Relaxed structures from a DFT study of one impact of a neutral 50 eV Ar atom on initially bare Cu(111), after adding 9.1 Cl per nm²; incident along the normal, aimed at a point 0.1 Å from the middle of the widest gap between the top atoms, on a line that passes 0.09 Å from Cu 0.5 Å below the top and 1.39 Å from Cu 2.5 Å below the top

They can include metastable forms, forms that only their symmetry keeps from distorting, and reference structures, such as a clean host or a free molecule. Many lattices were held, and may come from another functional. Learned potentials proposed many of the starting structures, and made any amorphous part.

A slab after an impact (18 Cl and 180 Cu atoms), relaxed in r2SCAN with the first 36 atoms held:
198
Lattice="13.0813 7.5525 0 -13.0813 7.5525 0 0 0 24.1" pbc="T T F"
Cu 0.727 1.259 2
Cu -1.453 2.518 2
Cu 2.907 2.518 2
Cu -3.634 3.776 2
Cu 0.727 3.776 2
Cu 5.087 3.776 2
Cu -5.814 5.035 2
Cu -1.453 5.035 2
Cu 2.907 5.035 2
Cu 7.267 5.035 2
Cu -7.994 6.294 2
Cu -3.634 6.294 2
Cu 0.727 6.294 2
Cu 5.087 6.294 2
Cu 9.448 6.294 2
Cu -10.174 7.553 2
Cu -5.814 7.553 2
Cu -1.453 7.553 2
Cu 2.907 7.553 2
Cu 7.267 7.553 2
Cu 11.628 7.553 2
Cu -7.994 8.811 2
Cu -3.634 8.811 2
Cu 0.727 8.811 2
Cu 5.087 8.811 2
Cu 9.448 8.811 2
Cu -5.814 10.07 2
Cu -1.453 10.07 2
Cu 2.907 10.07 2
Cu 7.267 10.07 2
Cu -3.634 11.329 2
Cu 0.727 11.329 2
Cu 5.087 11.329 2
Cu -1.453 12.588 2
Cu 2.907 12.588 2
Cu 0.727 13.846 2
Cu -5.096 6.134 3.923
Cu -5.093 8.978 3.901
Cu 3.625 3.785 4.044
Cu 1.468 5.036 4.048
Cu -0.69 6.297 4
Cu 3.644 6.294 4.039
Cu -11.636 7.554 4.029
Cu 1.488 7.552 4.041
Cu 5.83 7.554 4.028
Cu -0.702 8.797 4.012
Cu 3.648 8.811 4.035
Cu 1.465 10.064 4.04
Cu 5.828 10.061 4.046
Cu 3.63 11.319 4.036
Cu 1.448 12.585 4.045
Cu -0.726 1.263 4.053
Cu -2.9 2.503 4.061
Cu 1.449 2.521 4.056
Cu -5.075 3.729 4.099
Cu -0.73 3.784 4.081
Cu -7.291 5.005 4.065
Cu -2.904 5.009 4.055
Cu 5.813 5.047 4.052
Cu -9.445 6.296 4.051
Cu 8.011 6.302 4.063
Cu -7.251 7.554 4.108
Cu 10.19 7.551 4.054
Cu -9.447 8.806 4.054
Cu 8.017 8.8 4.063
Cu -7.295 10.104 4.06
Cu -2.9 10.096 4.05
Cu -0.726 11.318 4.071
Cu -5.082 11.379 4.094
Cu -2.901 12.601 4.062
Cu -0.724 13.841 4.051
Cu -2.977 7.551 4.166
Cu -5.288 7.58 5.611
Cu -1.927 6.073 6.005
Cu 0.071 7.551 6.046
Cu 4.379 7.551 6.047
Cu -1.975 9.011 6.025
Cu -0.001 0 6.066
Cu -4.345 2.526 6.134
Cu -0.012 2.517 6.103
Cu 4.254 2.556 6.092
Cu -2.206 3.705 6.129
Cu 2.17 3.765 6.11
Cu 6.549 3.847 6.11
Cu 0.114 4.989 6.117
Cu 4.351 5.024 6.086
Cu -10.917 6.303 6.06
Cu 2.217 6.284 6.087
Cu 6.557 6.309 6.066
Cu -8.72 7.55 6.12
Cu 8.762 7.549 6.106
Cu -10.918 8.797 6.069
Cu 2.222 8.816 6.076
Cu 6.565 8.799 6.063
Cu 10.911 8.798 6.108
Cu -4.362 9.968 6.134
Cu 0.096 10.101 6.1
Cu 4.367 10.081 6.065
Cu 2.172 11.337 6.083
Cu 6.558 11.271 6.114
Cu -2.195 11.389 6.122
Cu -4.343 12.577 6.127
Cu -0.008 12.585 6.092
Cu 4.271 12.551 6.088
Cu -2.166 13.85 6.108
Cu -4.35 5.134 6.168
Cu -6.747 6.055 6.238
Cu -6.768 9.067 6.228
Cu -3.479 7.494 6.654
Cu -1.423 7.542 8.022
Cu 0.711 1.278 8.102
Cu 7.287 5.031 8.149
Cu 5.076 6.267 8.078
Cu -10.161 7.548 8.109
Cu -5.697 7.538 8.119
Cu 2.906 7.54 8.115
Cu 7.3 7.551 8.091
Cu 11.639 7.551 8.148
Cu 5.083 8.833 8.063
Cu 2.911 12.599 8.14
Cu 0.715 13.834 8.094
Cu -1.473 2.517 8.225
Cu 2.901 2.505 8.161
Cu 5.075 3.722 8.183
Cu 0.71 3.791 8.238
Cu -1.458 4.971 8.167
Cu 2.885 4.991 8.216
Cu 0.759 6.278 8.194
Cu 9.503 6.294 8.226
Cu 0.772 8.812 8.167
Cu 9.493 8.813 8.216
Cu -1.424 10.12 8.16
Cu 2.9 10.107 8.151
Cu 7.284 10.084 8.152
Cu 0.735 11.31 8.195
Cu 5.089 11.383 8.182
Cu -1.456 12.582 8.226
Cu -3.632 3.746 8.289
Cu -5.798 5.014 8.307
Cu -7.96 6.301 8.304
Cu -7.963 8.796 8.28
Cu -5.802 10.103 8.259
Cu -3.623 11.375 8.267
Cu -3.535 8.924 8.395
Cu -3.525 6.235 8.522
Cu 5.802 7.548 10.039
Cu -0.829 8.734 10.047
Cu 5.791 5.083 10.106
Cu -0.863 6.296 10.059
Cu 3.644 6.32 10.125
Cu 7.953 6.311 10.133
Cu -11.647 7.556 10.06
Cu 3.661 8.79 10.087
Cu 7.954 8.772 10.126
Cu 5.806 10.021 10.103
Cu 1.43 12.638 10.125
Cu -0.691 1.247 10.157
Cu 1.453 2.479 10.155
Cu -9.516 6.304 10.171
Cu -9.502 8.767 10.17
Cu -5.039 8.798 10.199
Cu -0.702 13.879 10.157
Cu -0.751 3.771 10.35
Cu 3.623 3.768 10.325
Cu -5.105 6.33 10.275
Cu 1.409 7.531 10.251
Cu 10.18 7.546 10.332
Cu -2.864 10.103 10.305
Cu -0.718 11.334 10.312
Cu 3.621 11.329 10.265
Cu -5.12 3.751 10.356
Cu -2.926 4.972 10.368
Cu -7.265 7.55 10.35
Cu 1.437 10.052 10.442
Cu -5.074 11.344 10.352
Cu 1.428 5.03 10.523
Cu -7.282 10.07 10.5
Cu -2.917 2.476 10.625
Cu -7.303 5.019 10.56
Cu -2.911 12.613 10.556
Cl 0.106 6.476 12.027
Cl 2.625 8.578 12.035
Cl -0.539 9.662 12.022
Cl -1.643 0.989 12.137
Cl 0.799 3.2 12.129
Cl 6.409 4.296 12.076
Cl 3.313 5.384 12.103
Cl -8.546 6.447 12.146
Cl 8.889 6.468 12.125
Cl -6.014 8.539 12.139
Cl -9.171 9.692 12.135
Cl 8.241 9.653 12.126
Cl 5.127 10.707 12.086
Cl 2.06 11.829 12.074
Cl -1.031 12.906 12.123
Cl -5.394 5.313 12.196
Cl -3.611 10.77 12.245
Cl -2.269 4.232 12.298
